Relaxed structures from a DFT study of the aqueous equilibrium [Ti(OH)4(H2O)2] + C4H6O5 ⇌ [Ti(C4H3O5)(OH)(H2O)2] + 3 H2O; ligand, in any protonation state: L-malate

They can include metastable forms and fragments. Learned potentials proposed many of the starting structures.

A dissolved species (4 C, 8 H, 8 O and 1 Ti atoms, singlet), relaxed in B3LYP-D4 in a continuum of water:
21
pbc="F F F"
Ti -0.05 0.658 -0.742
O 0.064 1.104 1.025
C 0.209 -0.014 1.884
C -1.163 -0.665 2.109
C -1.956 -0.99 0.848
O -1.541 -0.494 -0.294
O -2.971 -1.678 0.912
C 1.181 -0.991 1.193
O 1.261 -0.79 -0.087
O 1.77 -1.877 1.808
H 0.628 0.302 2.851
H -1.06 -1.587 2.699
H -1.787 0.025 2.701
O -0.764 2.141 -1.468
O -0.077 -0.491 -2.566
O 1.812 1.421 -1.44
H -0.497 2.882 -2.033
H -0.102 -1.459 -2.483
H 0.608 -0.292 -3.226
H 1.855 1.968 -2.241
H 2.582 0.828 -1.45

A dissolved species (4 C, 8 H, 8 O and 1 Ti atoms, singlet), relaxed in B3LYP-D4 in a continuum of water:
21
pbc="F F F"
Ti 1.743 0.115 0.378
O 0.435 -0.634 -0.704
C -0.501 0.16 -1.402
C -1.934 -0.146 -0.974
C -2.198 0.1 0.491
O -3.234 -0.604 0.951
O -1.565 0.869 1.192
C -0.094 1.631 -1.198
O 0.991 1.747 -0.478
O -0.71 2.571 -1.686
H -0.427 -0.042 -2.486
H -2.633 0.493 -1.541
H -2.186 -1.186 -1.223
O 1.343 0.555 2.091
O 2.19 -1.956 0.775
O 3.492 0.416 0.003
H 1.443 -2.523 1.033
H -3.394 -0.38 1.888
H 2.904 -2.138 1.409
H 3.93 0.289 -0.855
H 0.405 0.665 2.336

A dissolved species (4 C, 10 H, 9 O and 1 Ti atoms, singlet), relaxed in B3LYP-D4 in a continuum of water:
24
pbc="F F F"
Ti 0.735 0.86 1.104
O -0.2 -1.111 -1.915
C -1.45 -0.912 -1.254
C -1.59 -1.949 -0.137
C -0.491 -2.002 0.914
O -0.019 -0.867 1.356
O -0.114 -3.077 1.372
C -1.638 0.531 -0.746
O -0.582 1.18 -0.371
O -2.773 1.008 -0.717
H -2.269 -1.091 -1.966
H -2.531 -1.753 0.404
H -1.676 -2.947 -0.586
O 1.88 -0.185 -0.498
O 2.304 0.773 2.027
O 1.51 2.626 0.177
O -0.219 1.739 2.373
H -1.16 1.96 2.279
H 3.172 0.502 1.689
H 1.212 -0.545 -1.138
H 1.167 2.833 -0.709
H 2.475 2.732 0.139
H 2.482 0.375 -1.012
H -0.227 -0.683 -2.786

A dissolved species (4 C, 8 H, 8 O and 1 Ti atoms, singlet), relaxed in B3LYP-D4 in a continuum of water:
21
pbc="F F F"
Ti 1.413 -0.885 0.489
O 0.873 1.152 -0.225
C -0.403 1.588 0.259
C -1.541 1.078 -0.626
C -1.559 -0.418 -0.79
O -0.667 -1.177 -0.415
O -2.636 -0.868 -1.4
C -0.504 1.027 1.684
O 0.258 0.01 1.906
O -1.285 1.517 2.498
H -0.437 2.685 0.297
H -2.513 1.407 -0.23
H -1.451 1.516 -1.635
O 3.007 -0.326 1.18
O 1.27 -2.539 1.246
O 1.925 -1.221 -1.244
H 3.407 0.521 0.925
H 1.137 -3.356 0.74
H 1.3 -1.238 -1.985
H -2.589 -1.839 -1.506
H 0.994 1.364 -1.166

A dissolved species with 12 outer waters (4 C, 32 H, 20 O and 1 Ti atoms, singlet), relaxed in B3LYP-D4 in a continuum of water:
57
pbc="F F F"
Ti -0.682 1.673 0.374
O -1.282 1.998 2.078
C -1.086 0.937 2.993
C -2.192 -0.115 2.813
C -2.336 -0.634 1.392
O -1.789 0.029 0.429
O -2.982 -1.671 1.166
C 0.292 0.313 2.702
O 0.762 0.638 1.55
O 0.83 -0.474 3.491
H -1.108 1.315 4.027
H -2.031 -0.968 3.487
H -3.16 0.335 3.089
O -1.616 2.754 -0.676
O 0.222 0.568 -1.174
O 0.891 3.039 0.313
H -1.411 3.185 -1.571
H 0.387 -0.397 -0.951
H 1.076 0.896 -1.574
H 1.181 3.435 -0.563
H 1.696 2.777 0.787
O -1.436 1.842 -4.817
H -1.614 1.08 -4.216
H -0.67 1.572 -5.347
O -0.934 3.817 -2.961
H 0.034 3.854 -2.797
H -1.062 3.132 -3.662
O 1.694 -2.572 1.816
H 1.462 -1.853 2.445
H 1.198 -2.365 0.989
O 4.247 -1.973 1.002
H 3.352 -2.269 1.308
H 4.432 -2.504 0.213
O 1.704 3.808 -2.068
H 2.199 2.961 -2.2
H 2.35 4.526 -2.153
O -4.505 -2.84 3.175
H -5.109 -3.441 2.716
H -3.961 -2.438 2.46
O 2.656 1.292 -1.991
H 3.078 0.742 -2.667
H 3.039 1.014 -1.109
O 0.536 -2.014 -0.642
H 1.129 -2.441 -1.28
H -0.379 -2.329 -0.879
O 3.353 0.605 0.496
H 2.466 0.549 0.916
H 3.74 -0.293 0.619
O -1.944 -0.097 -2.878
H -1.198 0.194 -2.309
H -2.726 0.309 -2.473
O -2.025 -2.583 -1.337
H -2.1 -1.812 -1.937
H -2.47 -2.293 -0.51
O 0.914 -5.037 2.787
H 1.683 -5.614 2.672
H 1.206 -4.161 2.439

A dissolved species with 12 outer waters (4 C, 32 H, 20 O and 1 Ti atoms, singlet), relaxed in B3LYP-D4 in a continuum of water:
57
pbc="F F F"
Ti 0.177 1.255 0.413
O 0.444 1.804 2.162
C 0.59 0.747 3.095
C -0.792 0.195 3.476
C -1.662 -0.214 2.297
O -1.336 0.204 1.11
O -2.666 -0.914 2.476
C 1.434 -0.344 2.413
O 1.472 -0.226 1.131
O 1.965 -1.262 3.049
H 1.104 1.104 3.999
H -0.692 -0.664 4.154
H -1.344 0.976 4.024
O -0.6 2.663 -0.401
O -0.044 -0.057 -1.171
O 1.956 1.882 -0.477
H -0.311 3.048 -1.255
H 0.22 -1.025 -1.03
H 0.297 0.206 -2.076
H 1.797 2.378 -1.324
H 2.609 1.148 -0.675
O 2.357 -1.692 -2.927
H 2.838 -2.367 -3.428
H 1.727 -2.179 -2.343
O -3.518 -2.058 0.038
H -3.255 -1.629 0.884
H -3.319 -1.389 -0.654
O 2.214 -3.333 1.17
H 2.218 -2.621 1.852
H 3.139 -3.418 0.894
O -1.783 3.2 5.681
H -1.033 2.729 6.074
H -1.467 3.467 4.785
O -0.99 3.95 3.134
H -0.389 4.709 3.138
H -0.462 3.208 2.758
O 3.484 -0.275 -0.786
H 2.937 -0.623 -0.053
H 3.182 -0.776 -1.578
O -1.64 -0.517 -4.555
H -2.113 0.042 -5.19
H -2.135 -0.421 -3.707
O 0.759 0.432 -3.651
H 1.397 -0.317 -3.624
H -0.06 0.093 -4.093
O -1.67 -3.946 -0.645
H -2.365 -3.285 -0.384
H -2.019 -4.378 -1.439
O 1.003 2.99 -2.715
H 0.944 2.142 -3.216
H 1.428 3.632 -3.303
O 0.644 -2.565 -0.965
H 1.202 -2.814 -0.187
H -0.184 -3.108 -0.896
O -2.712 -0.261 -1.98
H -3.162 0.591 -1.872
H -1.811 -0.121 -1.609

A dissolved species with 12 outer waters (4 C, 32 H, 20 O and 1 Ti atoms, singlet), relaxed in B3LYP-D4 in a continuum of water:
57
pbc="F F F"
Ti 1.39 -0.171 0.988
O 0.655 1.648 0.047
C -0.681 1.972 0.418
C -1.702 1.238 -0.46
C -1.54 -0.256 -0.407
O -0.604 -0.809 0.173
O -2.461 -0.953 -1.022
C -0.806 1.555 1.887
O 0.104 0.762 2.306
O -1.762 1.95 2.576
H -0.849 3.055 0.336
H -2.729 1.5 -0.164
H -1.587 1.555 -1.51
O 2.873 0.592 1.655
O 1.338 -1.774 1.904
O 1.977 -0.72 -0.682
H 3.24 1.481 1.381
H 1.187 -2.555 1.322
H 1.468 -0.648 -1.522
H -2.259 -1.961 -0.921
H 0.846 1.862 -0.92
O -3.659 3.725 1.577
H -2.98 3.09 1.899
H -3.838 3.445 0.667
O -1.8 -0.8 -3.853
H -2.157 -0.035 -4.331
H -2.257 -0.792 -2.992
O 0.973 -3.579 -0.252
H 0.012 -3.536 -0.445
H 1.345 -2.789 -0.684
O 3.98 2.405 -1.82
H 4.248 1.458 -1.744
H 3.043 2.366 -2.111
O 1.253 2.118 -2.441
H 1.075 1.231 -2.852
H 0.717 2.762 -2.928
O -2.534 -3.719 1.927
H -1.953 -3.154 2.508
H -3.438 -3.411 2.095
O -0.903 -2.261 3.512
H -0.116 -1.99 2.987
H -1.324 -1.429 3.831
O 3.867 2.945 0.842
H 3.897 2.824 -0.145
H 3.223 3.653 0.991
O 4.551 -0.266 -1.394
H 4.724 -0.801 -2.183
H 3.624 -0.496 -1.124
O 0.805 -0.425 -3.169
H 1.35 -0.82 -3.865
H -0.138 -0.581 -3.438
O -1.868 -3.424 -0.633
H -2.146 -3.579 0.317
H -2.323 -4.096 -1.165
O -2.165 0.011 4.533
H -3.122 -0.125 4.607
H -2.062 0.751 3.891

A dissolved species with 12 outer waters (4 C, 32 H, 20 O and 1 Ti atoms, singlet), relaxed in B3LYP-D4 in a continuum of water:
57
pbc="F F F"
Ti 0.322 0.39 1.294
O -0.36 2.307 0.593
C -1.532 2.773 1.258
C -2.798 2.227 0.589
C -2.766 0.735 0.387
O -1.835 0.015 0.76
O -3.802 0.239 -0.234
C -1.408 2.308 2.714
O -0.575 1.342 2.891
O -2.088 2.83 3.6
H -1.565 3.872 1.24
H -3.691 2.482 1.181
H -2.937 2.695 -0.398
O 1.994 0.923 1.748
O 0.228 -1.274 2.094
O 0.65 -0.102 -0.456
H 2.792 0.445 1.364
H -0.504 -1.901 1.886
H 0.061 -0.743 -0.931
H -3.673 -0.766 -0.382
H -0.386 2.535 -0.406
O 2.324 -2.742 1.113
H 2.651 -3.368 1.776
H 1.608 -2.228 1.568
O 2.323 3.665 2.008
H 1.566 4.016 1.515
H 2.223 2.688 1.924
O -3.302 -2.259 -0.669
H -4.006 -2.88 -0.91
H -2.799 -2.669 0.084
O -0.434 2.92 -1.898
H -1.211 2.453 -2.295
H 0.343 2.448 -2.273
O 3.966 -0.515 0.707
H 4.749 -0.548 1.304
H 3.504 -1.377 0.826
O -0.45 -0.179 -4.087
H 0.357 0.273 -3.738
H -0.264 -0.403 -5.011
O -2.448 1.469 -3.116
H -1.825 0.831 -3.535
H -2.972 0.941 -2.494
O 6.185 -0.474 2.385
H 6.726 -1.279 2.358
H 5.924 -0.389 3.315
O -0.807 -1.861 -1.941
H -0.772 -1.384 -2.801
H -1.749 -1.945 -1.688
O 0.349 -3.941 -0.505
H 0.073 -3.241 -1.138
H 1.119 -3.563 -0.024
O -1.611 -3.207 1.227
H -0.912 -3.604 0.64
H -1.873 -3.91 1.842
O 1.507 1.115 -2.672
H 1.342 0.661 -1.801
H 2.467 1.153 -2.791
